Relaxed crystal structures

CaMgB4O8 (C2), relaxed in r2SCAN:
{"group": "C2", "cell": {"a": 11.896, "b": 4.282, "c": 5.848, "beta": 104.99}, "sites": [["Ca", "2a", 0, 0.272, 0], ["Mg", "2b", 0, 0.6551, 0.5], ["B", "4c", 0.1907, 0.8323, 0.9446], ["B", "4c", 0.1935, 0.1946, 0.4646], ["O", "4c", 0.0825, 0.7355, 0.8498], ["O", "4c", 0.0876, 0.3113, 0.3919], ["O", "4c", 0.2081, 0.1534, 0.9872], ["O", "4c", 0.2045, 0.8694, 0.4754]]}
